Relaxed surfaces of Ba3Si2H2O6 (R-3m)

Miller indices refer to the conventional cell with roughly a = 5.8 Å, c = 20.4 Å. A slab's termination, or an adsorbate's site, needn't be the most stable one. Unless it was free, the lattice is the bulk crystal's, which may come from another functional.

A (01-15) slab (12 Ba, 8 H, 24 O and 8 Si atoms), relaxed in r2SCAN+rVV10:
52
Lattice="5.7295 0 0 2.8648 10.76 0 0 0 27.3372" pbc="T T F"
H 2.865 7.775 7.804
O 1.466 4.305 8.294
O 4.263 4.305 8.294
O 2.865 10.246 8.449
Ba 5.73 6.32 8.773
Si 2.865 3.891 8.932
Ba 5.73 2.17 8.961
Si 2.865 8.723 9.014
Ba 5.73 10.486 9.081
O 2.865 2.292 9.267
O 4.214 8.335 9.84
O 7.245 8.335 9.84
H 2.865 4.561 10.341
O 1.361 0.485 11.162
O 4.369 0.485 11.162
H 5.73 3.623 11.202
O 5.73 6.148 11.454
Si 5.73 0.12 11.94
Ba 2.865 6.709 12.012
Ba 2.865 2.461 12.113
Ba 5.73 8.861 12.134
Si 5.73 4.752 12.27
O 2.865 9.395 12.572
O 1.342 4.474 13.122
O 4.387 4.474 13.122
H 5.73 1.075 13.179
H 2.865 0.015 14.158
O 4.387 7.376 14.215
O 7.072 7.376 14.215
O 2.865 2.456 14.765
Si 5.73 7.099 15.067
Ba 5.73 2.989 15.204
Ba 2.865 9.389 15.225
Ba 2.865 5.141 15.326
Si 2.865 0.97 15.397
O 5.73 5.702 15.884
H 5.73 8.227 16.135
O 1.504 0.605 16.175
O 4.225 0.605 16.175
H 2.865 7.289 16.996
O 1.516 3.516 17.498
O 4.214 3.516 17.498
O 2.865 9.558 18.07
Ba 5.73 1.364 18.256
Si 2.865 3.127 18.323
Si 2.865 7.959 18.406
Ba 5.73 9.68 18.376
Ba 5.73 5.531 18.565
O 2.865 1.604 18.888
O 4.263 7.545 19.043
O 7.196 7.545 19.043
H 2.865 4.075 19.533

A (0001) slab (6 Ba, 4 H, 12 O and 4 Si atoms), relaxed in r2SCAN+rVV10:
26
Lattice="5.7295 0 0 -2.8648 4.9619 0 0 0 28.1565" pbc="T T F"
Ba 5.723 0 8.05
O 2.472 0.152 8.661
O 4.353 2.07 8.661
O 1.751 2.74 8.661
Si 2.859 1.654 9.082
H 2.859 1.654 10.639
Ba -0.006 3.308 10.597
H 5.723 0 10.693
Si 5.723 0 12.26
O -0.042 1.56 12.655
O -1.502 4.213 12.655
O 1.526 4.151 12.655
Ba 2.859 1.654 13.371
Ba -0.006 3.308 14.763
O 4.354 0.749 15.479
O 1.327 0.811 15.479
O 2.895 3.402 15.479
Si 5.723 0 15.875
H 5.723 0 17.442
Ba 2.859 1.654 17.538
H -0.006 3.308 17.495
Si -0.006 3.308 19.052
O 1.101 2.222 19.473
O -1.5 2.892 19.473
O 0.381 4.81 19.473
Ba 5.723 0 20.084

A (10-17) slab (15 Ba, 10 H, 30 O and 10 Si atoms), relaxed in r2SCAN+rVV10:
65
Lattice="5.7295 0 0 -2.8648 13.4697 0 0 0 29.21" pbc="T T F"
H 0 6.731 7.861
Ba 0 2.807 8.74
O 0 12.357 9.017
Si 0 6.045 9.229
O 1.33 5.118 9.327
O 4.399 5.118 9.327
Ba 0 9.949 9.581
O 1.578 1.203 9.841
O 4.152 1.203 9.841
Si 2.865 0.216 9.881
O 0 7.29 10.288
H 2.865 11.3 10.406
Ba 2.865 3.517 10.801
Ba 2.865 6.957 10.943
O 0 3.151 11.417
H 0 13.168 11.379
O -1.51 9.584 11.613
O 1.51 9.584 11.613
Si 2.865 10.467 11.703
Ba 0 0.572 11.985
Si 0 4.364 12.471
O 1.346 5.251 12.454
O 4.383 5.251 12.454
O 2.865 11.528 12.919
H 2.865 2.133 13.082
Ba 0 7.762 13.053
Ba 0 11.346 13.587
O 2.865 7.53 13.655
H 0 3.683 13.868
O 1.511 0.381 14.272
O 4.219 0.381 14.272
Si 2.865 1.258 14.366
Ba 2.865 4.94 14.605
Si 2.865 8.621 14.844
O -1.511 9.498 14.938
O 1.511 9.498 14.938
H 0 6.196 15.342
O 2.865 2.35 15.555
Ba 2.865 12.003 15.623
H 2.865 7.747 16.128
Ba 0 2.117 16.157
O 0 11.821 16.291
Si 0 5.515 16.739
O 1.346 4.629 16.756
O 4.383 4.629 16.756
Ba 0 9.308 17.225
Si 0 12.882 17.507
O 1.51 0.295 17.597
O 4.22 0.295 17.597
O 0 6.729 17.792
H 2.865 10.181 17.831
Ba 2.865 2.922 18.267
Ba 2.865 6.362 18.409
H 0 12.049 18.804
O 0 2.589 18.922
Si 2.865 9.663 19.329
O -1.578 8.676 19.368
O 1.578 8.676 19.368
Ba 2.865 13.4 19.629
O 1.33 4.762 19.883
O 4.399 4.762 19.883
Si 0 3.835 19.981
O 2.865 10.992 20.193
Ba 0 7.073 20.47
H 0 3.148 21.349

A (01-12) slab (9 Ba, 6 H, 18 O and 6 Si atoms), relaxed in r2SCAN+rVV10:
39
Lattice="5.7295 0 0 0 7.6374 0 0 0 28.7745" pbc="T T F"
O 2.865 3.115 7.818
Ba 0 3.819 8.306
H 2.865 0.648 8.569
Si 2.865 2.116 9.059
O 1.45 5.392 9.883
O 4.28 5.392 9.883
O 1.508 2.204 9.977
O 4.222 2.204 9.977
Ba 0 7.63 10.01
Si 2.865 5.431 10.658
H 2.865 6.862 11.323
Ba 0 3.764 11.763
O 2.865 4.416 11.927
O 0 1.063 12.361
Ba 2.865 1.769 12.556
H 0 6.264 12.934
Si 0 0.035 13.606
O 1.349 3.27 14.293
O 4.381 3.27 14.293
Ba 2.865 5.488 14.387
O 1.349 0.069 14.481
O 4.381 0.069 14.481
Si 0 3.304 15.169
H 0 4.713 15.841
Ba 2.865 1.57 16.218
O 0 2.276 16.413
O 2.865 6.56 16.847
Ba 0 7.212 17.011
H 2.865 4.115 17.451
Si 2.865 5.545 18.116
O 1.508 1.135 18.798
O 4.222 1.135 18.798
Ba 0 3.346 18.765
O 1.45 5.584 18.892
O 4.28 5.584 18.892
Si 2.865 1.223 19.715
H 2.865 2.691 20.206
Ba 0 7.158 20.468
O 2.865 0.224 20.957

A (01-15) slab (18 Ba, 12 H, 36 O and 12 Si atoms), relaxed in r2SCAN+rVV10 with the first 26 atoms held:
78
Lattice="5.7295 0 0 2.8648 10.76 0 0 0 33.6861" pbc="T T F"
H 5.73 10.712 14.249
O 4.379 7.424 14.251
O 7.08 7.424 14.251
O 2.865 2.41 14.764
Si 5.73 7.084 15.06
Ba 5.73 2.931 15.243
Ba 2.865 5.105 15.269
Ba 2.865 9.398 15.256
Si 2.865 0.953 15.451
O 5.73 5.626 15.747
O 1.514 0.612 16.261
O 4.215 0.612 16.261
H 5.73 8.084 16.263
O 1.514 3.611 17.425
O 4.215 3.611 17.425
H 2.865 6.898 17.423
O 2.865 9.357 17.939
Si 2.865 3.27 18.235
Ba 5.73 1.292 18.443
Ba 5.73 5.585 18.43
Ba 5.73 9.878 18.417
Si 2.865 7.899 18.626
O 2.865 1.813 18.922
H 2.865 4.271 19.437
O 4.215 7.559 19.435
O 7.244 7.559 19.435
H 2.865 7.775 7.809
O 1.466 4.304 8.285
O 4.264 4.304 8.285
O 2.865 10.247 8.453
Ba 5.73 6.318 8.785
Si 2.865 3.895 8.925
Ba 5.73 2.175 8.952
Si 2.865 8.724 9.018
Ba 5.73 10.487 9.084
O 2.865 2.297 9.27
O 4.214 8.336 9.845
O 7.245 8.336 9.845
H 2.865 4.575 10.33
O 1.361 0.483 11.17
O 4.368 0.483 11.17
H 5.73 3.647 11.169
O 5.73 6.168 11.471
Si 5.73 0.116 11.945
Ba 2.865 6.725 12.011
Ba 2.865 2.464 12.105
Ba 5.73 8.874 12.147
Si 5.73 4.753 12.261
O 2.865 9.392 12.575
O 1.35 4.468 13.095
O 4.38 4.468 13.095
H 5.73 1.065 13.19
H 5.73 3.158 20.497
O 4.214 10.515 20.591
O 7.245 10.515 20.591
O 5.73 5.591 21.111
Si 2.865 10.23 21.426
Ba 2.865 6.109 21.539
Ba 2.865 1.759 21.582
Si 5.73 4.107 21.741
Ba 5.73 8.258 21.675
O 2.865 8.815 22.215
H 5.73 0.576 22.517
O 1.361 3.74 22.516
O 4.368 3.74 22.516
H 5.73 10.408 23.356
O 4.381 6.647 23.842
O 7.078 6.647 23.842
O 2.865 1.926 24.416
Ba 2.865 4.496 24.602
Ba 5.73 2.048 24.734
Si 5.73 6.259 24.668
Si 2.865 0.328 24.761
Ba 2.865 8.665 24.901
O 5.73 4.736 25.233
O 4.331 10.679 25.401
O 7.128 10.679 25.401
H 5.73 7.208 25.877
